Relaxed surfaces of RhAsTe (P213)

Miller indices refer to the conventional cell with roughly a = 6.2 Å. A slab's termination, or an adsorbate's site, needn't be the most stable one. Unless it was free, the lattice is the bulk crystal's, which may come from another functional.

A (100) slab (8 As, 8 Rh and 8 Te atoms), relaxed in r2SCAN:
24
Lattice="6.2041 0 0 0 6.2041 0 0 0 25.162" pbc="T T F"
Te 2.328 0.844 7.139
As 0.877 4.017 7.326
Rh 6.187 6.118 8.036
Rh 2.992 3.168 8.15
Te 5.457 2.363 8.596
As 3.86 5.467 8.664
As 2.347 2.287 10.276
Te 0.766 5.394 10.296
Rh 3.18 0.037 10.957
Rh 0.062 2.991 11.088
As 5.45 0.719 11.781
Te 3.863 3.819 11.777
Te 2.341 0.717 13.385
As 0.754 3.821 13.381
Rh 6.142 6.093 14.074
Rh 3.024 3.139 14.205
Te 5.438 2.292 14.866
As 3.857 5.389 14.886
As 2.344 2.365 16.498
Te 0.747 5.465 16.566
Rh 3.212 0.066 17.012
Rh 0.017 3.016 17.126
As 5.327 0.915 17.836
Te 3.876 3.946 18.023

A (201) slab (16 As, 16 Rh and 16 Te atoms), relaxed in r2SCAN:
48
Lattice="6.2041 0 0 0 13.8727 0 0 0 24.7917" pbc="T T F"
As 6.023 12.882 7.286
As 0.885 9.24 7.475
Rh 0.054 1.267 7.822
Te 0.834 3.793 7.793
Te 5.418 7.221 7.831
Rh 3.035 8.289 7.914
Te 3.748 1.701 8.306
Te 2.318 12.239 8.38
Rh 6.083 11.048 8.848
Rh 3.171 4.243 9.005
As 3.802 10.061 9.273
As 2.285 6.527 9.383
As 5.479 4.471 9.894
As 0.689 1.027 10.054
Rh 2.965 0.049 10.347
Rh 0.042 6.818 10.38
Te 0.688 9.355 10.72
Te 5.366 12.839 10.656
Te 3.844 7.274 11.341
Te 2.351 3.788 11.359
Rh 6.132 2.748 11.614
Rh 3.11 9.811 11.662
As 3.854 1.756 11.996
As 2.279 12.16 12.024
As 0.752 6.567 12.796
As 5.381 10.037 12.767
Rh 0.008 12.385 13.129
Rh 3.03 5.576 13.178
Te 5.453 4.535 13.433
Te 0.742 1.049 13.45
Te 2.264 9.357 14.136
Te 3.79 12.841 14.072
Rh 3.144 1.506 14.412
Rh 6.067 8.275 14.444
As 3.791 7.297 14.738
As 2.377 3.853 14.898
As 5.387 1.797 15.409
As 0.7 12.135 15.518
Rh 0.069 4.08 15.786
Rh 2.981 11.149 15.943
Te 5.42 9.957 16.412
Te 0.646 6.623 16.486
Rh 6.137 0.034 16.878
Te 2.316 1.103 16.96
Te 3.936 4.53 16.999
Rh 3.156 7.057 16.969
As 3.987 12.956 17.317
As 2.921 9.314 17.506

A (110) slab (12 As, 12 Rh and 12 Te atoms), relaxed in r2SCAN:
36
Lattice="6.2041 0 0 0 8.7739 0 0 0 27.5505" pbc="T T F"
As 6.05 6.524 7.344
Te 2.325 5.639 8.099
As 3.984 3.272 8.367
Rh 6.027 4.426 8.416
Rh 0.115 8.544 8.519
Te 3.791 0.004 9.066
Te 0.789 2.174 9.366
Rh 3.196 2.326 10.444
Te 5.33 5.53 10.542
Rh 2.953 6.634 10.539
As 0.681 7.635 10.602
As 5.44 2.178 11.532
As 2.285 4.413 11.554
Rh 6.077 0.004 12.62
Te 2.3 1.079 12.645
Rh 0.012 4.281 12.681
As 3.794 7.72 12.656
Te 3.796 4.394 13.708
Te 0.694 6.573 13.843
Te 5.402 1.115 14.905
Rh 2.975 2.19 14.931
As 0.692 3.247 14.895
Rh 3.115 6.686 14.869
As 2.337 0.016 16.019
As 5.387 6.555 15.996
As 3.783 3.332 16.948
Rh 6.055 4.334 17.011
Te 2.228 5.438 17.009
Rh 0.094 8.642 17.107
Te 3.891 0.019 18.184
Te 0.689 2.19 18.485
Rh 3.217 2.423 19.031
Rh 2.925 6.542 19.135
As 0.882 7.696 19.184
Te 5.427 5.328 19.451
As 2.948 4.443 20.206

A (210) slab (32 As, 32 Rh and 32 Te atoms), relaxed in r2SCAN with the first 44 atoms held:
96
Lattice="12.4081 0 0 0 13.8727 0 0 0 25.498" pbc="T T F"
Te 5.448 3.147 11.023
Te 11.652 3.147 11.023
Te 3.858 6.598 10.989
Te 10.063 6.598 10.989
As 3.86 10.081 11.023
As 10.064 10.081 11.023
As 5.446 13.534 10.991
As 11.65 13.534 10.991
Rh 6.137 11.128 11.272
Rh 12.341 11.128 11.272
Rh 3.035 4.132 11.451
Rh 9.239 4.132 11.451
As 2.344 1.726 11.732
As 8.548 1.726 11.732
As 0.758 5.179 11.701
As 6.962 5.179 11.701
Te 0.756 8.662 11.734
Te 6.961 8.662 11.734
Te 2.346 12.113 11.7
Te 8.55 12.113 11.7
Rh 0.067 1.298 12.719
Rh 6.271 1.298 12.719
Rh 3.169 8.413 12.779
Rh 9.373 8.413 12.779
Te 3.858 1.049 13.764
Te 10.063 1.049 13.764
As 3.86 4.532 13.797
As 10.064 4.532 13.797
As 5.446 7.985 13.766
As 11.65 7.985 13.766
Te 5.448 11.471 13.798
Te 11.652 11.471 13.798
Rh 6.137 5.579 14.047
Rh 12.341 5.579 14.047
Rh 3.035 12.456 14.226
Rh 9.239 12.456 14.226
Te 0.756 3.113 14.509
Te 6.961 3.113 14.509
Te 2.346 6.564 14.475
Te 8.55 6.564 14.475
As 2.344 10.05 14.507
As 8.548 10.05 14.507
As 0.758 13.502 14.475
As 6.962 13.502 14.475
Rh 3.052 5.585 7.565
Rh 0.502 12.214 7.555
Te 3.235 12.168 7.865
Te 10.23 12.172 7.947
As 0.304 5.217 8.093
Te 11.593 8.625 8.107
Te 5.436 8.74 8.088
As 5.364 5.201 8.233
As 4.121 1.62 8.303
As 10.177 1.786 8.356
Rh 12.361 2.837 8.624
Rh 6.133 2.885 8.654
Te 8.636 3.886 8.833
Rh 3.043 9.657 8.771
Rh 9.282 9.75 8.785
Te 7.013 0.295 8.883
Te 0.793 0.36 8.983
Te 2.439 3.616 8.972
As 2.328 7.315 9.018
As 8.453 7.456 9.049
As 0.77 10.51 9.088
As 7.047 10.595 9.085
Rh 0.133 6.829 9.927
Rh 6.241 6.836 9.898
Rh 3.166 0.11 10.01
Rh 9.419 0.108 9.993
Rh 0.057 9.584 15.47
Rh 6.322 9.621 15.529
Rh 3.24 2.867 15.577
Rh 9.335 2.889 15.603
As 11.55 2.301 16.43
As 3.951 12.975 16.427
As 10.078 13.036 16.409
As 5.437 2.351 16.488
Te 5.518 6.106 16.51
Te 10.118 9.303 16.497
Te 3.888 9.471 16.623
Rh 12.335 0.035 16.702
Te 11.745 5.829 16.662
Rh 6.203 13.853 16.746
Rh 3.068 6.906 16.848
Rh 9.205 6.792 16.879
As 0.892 7.948 17.126
As 7.175 8.051 17.239
As 8.43 4.499 17.277
Te 2.329 0.976 17.368
Te 8.517 1.044 17.444
As 3.376 4.5 17.396
Te 7.103 11.429 17.544
Te 0.113 11.369 17.652
Rh 6.117 4.125 17.925
Rh 9.798 11.326 17.934
